Relaxed structures: In0.1875Al0.6875Ga0.125P/In0.125Al0.5625Ga0.3125P on AlAs(110)

Each layer is strained to the substrate's lattice, and an alloy is one quasirandom cell.

Bulk In0.1875Al0.6875Ga0.125P, strained in its (110) plane (11 Al, 2 Ga, 3 In and 16 P atoms), relaxed in r2SCAN+rVV10:
32
Lattice="8.0115 0 0 0 11.33 0 0 0 7.7236" pbc="T T T"
P 2.003 4.35 0.878
Al 4.034 5.654 0.932
Ga 7.976 5.658 0.934
P 2.107 9.926 0.875
Al 4.04 11.314 0.937
In 7.981 11.301 0.933
P 6.003 4.24 0.953
P 5.909 9.815 0.955
P 4.111 1.344 2.896
In 2.02 2.829 2.908
Al 5.995 2.839 2.91
P 4.104 6.985 2.906
P 7.914 7.011 2.899
In 2.018 8.448 2.917
Ga 5.993 8.453 2.914
P 7.909 1.429 2.988
P 5.995 4.261 4.839
P 6.011 9.903 4.845
P 2.01 4.372 4.916
Al 4.034 5.65 4.856
Al 7.978 5.654 4.856
P 1.999 10.015 4.921
Al 4.035 11.318 4.858
Al 7.982 11.327 4.861
P 8.009 1.54 6.666
Al 6 2.841 6.745
Al 2.017 2.864 6.744
P 4.013 7.095 6.743
Al 2.019 8.477 6.74
Al 5.993 8.454 6.744
P 4.018 1.455 6.76
P 8.003 7.118 6.752

Bulk In0.125Al0.5625Ga0.3125P, strained in its (110) plane (9 Al, 5 Ga, 2 In and 16 P atoms), relaxed in r2SCAN+rVV10:
32
Lattice="8.0115 0 0 0 11.33 0 0 0 7.67" pbc="T T T"
P 2.004 4.348 1.044
P 6.007 4.27 0.961
Ga 4.015 5.678 0.971
Ga 8.002 5.678 0.969
P 2.102 9.841 0.962
P 5.907 9.814 0.969
Al 4.024 11.289 0.974
In 7.995 11.273 0.979
P 4.002 1.436 2.875
Al 5.998 2.843 2.889
Al 2.013 2.858 2.889
P 4.017 7.092 2.896
P 8.002 7.117 2.877
Al 2.02 8.458 2.894
Al 5.993 8.45 2.893
P 0.005 1.522 2.965
P 2.01 4.367 4.707
P 5.996 4.288 4.791
Al 4.014 5.664 4.784
Ga 8 5.68 4.782
P 2.001 9.931 4.79
P 6.012 9.905 4.778
Al 4.025 11.295 4.778
Al 7.993 11.306 4.774
P 7.909 1.43 6.624
P 4.109 1.347 6.713
In 2.019 2.823 6.7
Ga 5.997 2.849 6.699
P 4.008 7.073 6.695
P 8.009 7.097 6.71
Ga 2.019 8.459 6.694
Al 5.992 8.457 6.692

A superlattice of the two layers (40 Al, 14 Ga, 10 In and 64 P atoms), relaxed in r2SCAN:
128
Lattice="8.0115 0 0 0 11.33 0 0 0 30.7872" pbc="T T T"
P 2.104 9.914 0.854
P 6.002 4.234 0.954
P 2.003 4.435 0.983
Al 4.048 5.678 0.953
Ga 7.961 5.682 0.955
P 5.909 9.76 0.982
Al 4.062 11.273 0.951
In 7.96 11.262 0.956
P 4.107 1.333 2.898
In 2.02 2.828 2.942
Al 5.993 2.829 2.913
P 4.109 6.986 2.935
P 7.908 7.015 2.928
In 2.018 8.444 2.913
P 7.91 1.42 2.994
Ga 5.992 8.443 2.955
P 5.995 4.252 4.846
Al 4.033 5.641 4.877
Al 7.977 5.646 4.876
P 6.009 9.909 4.869
P 1.999 10.01 4.926
Al 4.033 11.317 4.87
Al 7.982 11.326 4.874
P 2.009 4.366 4.952
P 8.009 1.537 6.681
P 4.016 1.451 6.774
Al 5.998 2.837 6.756
Al 2.016 2.858 6.773
P 4.013 7.09 6.76
P 8 7.114 6.767
Al 2.019 8.473 6.752
Al 5.991 8.451 6.759
P 2.002 4.344 8.627
P 2.106 9.918 8.616
P 6 4.235 8.689
Al 4.032 5.649 8.672
Ga 7.975 5.652 8.673
P 5.907 9.81 8.693
Al 4.038 11.308 8.673
In 7.98 11.295 8.671
P 4.109 1.338 10.633
Al 5.993 2.833 10.646
P 4.102 6.98 10.646
P 7.914 7.006 10.638
Ga 5.992 8.445 10.65
P 7.908 1.422 10.728
In 2.019 2.825 10.658
In 2.017 8.445 10.669
P 5.995 4.253 12.576
Al 4.036 5.644 12.596
Al 7.975 5.651 12.596
P 6.009 9.893 12.578
Al 4.037 11.312 12.596
Al 7.977 11.321 12.601
P 2.009 4.372 12.668
P 1.999 10.013 12.682
P 8.007 1.535 14.403
P 4.011 1.449 14.492
Al 2.015 2.85 14.479
Al 5.995 2.845 14.489
P 4.01 7.088 14.478
P 8.006 7.113 14.488
Al 2.019 8.469 14.501
Al 5.992 8.456 14.482
P 2.004 4.268 16.391
P 6.007 4.276 16.407
Ga 0.005 5.655 16.4
Ga 4 5.652 16.4
P 2.107 9.853 16.426
P 5.907 9.868 16.39
In 0.005 11.308 16.404
Al 4.003 11.326 16.407
P 4.005 1.445 18.32
Al 2.014 2.857 18.304
Al 5.998 2.852 18.332
P 4.013 7.092 18.314
P 8.006 7.116 18.297
Al 2.021 8.462 18.343
Al 5.993 8.461 18.301
P 0.002 1.529 18.409
P 2.011 4.378 20.115
P 5.995 4.296 20.228
Al 4.016 5.674 20.21
Ga 7.999 5.688 20.211
P 2.001 9.935 20.231
P 6.011 9.9 20.204
Al 4.026 11.295 20.212
Al 7.991 11.305 20.208
P 4.11 1.35 22.144
P 7.91 1.433 22.054
In 2.021 2.83 22.114
Ga 5.997 2.852 22.132
P 4.009 7.079 22.125
P 8.01 7.103 22.142
Ga 2.02 8.463 22.129
Al 5.992 8.46 22.124
P 6.008 4.273 24.065
P 2.005 4.351 24.135
Ga 4.017 5.682 24.07
Ga 8.002 5.682 24.071
P 2.104 9.848 24.061
P 5.908 9.819 24.073
Al 4.026 11.295 24.078
In 7.997 11.277 24.082
P 4.005 1.443 25.979
Al 2.016 2.864 25.984
Al 5.999 2.85 25.993
P 4.018 7.098 25.995
P 8.003 7.123 25.979
Al 2.022 8.462 25.985
Al 5.994 8.457 25.999
P 0.005 1.53 26.068
P 2.014 4.37 27.801
P 5.997 4.296 27.893
Al 4.015 5.673 27.885
Ga 8.004 5.684 27.884
P 2.001 9.937 27.869
P 6.013 9.916 27.888
Al 4.023 11.301 27.881
Al 7.997 11.312 27.876
P 7.911 1.437 29.728
P 4.118 1.352 29.821
In 2.023 2.832 29.805
Ga 6.001 2.848 29.794
P 4.013 7.081 29.8
P 8.004 7.104 29.814
Ga 2.019 8.466 29.77
Al 5.992 8.454 29.794
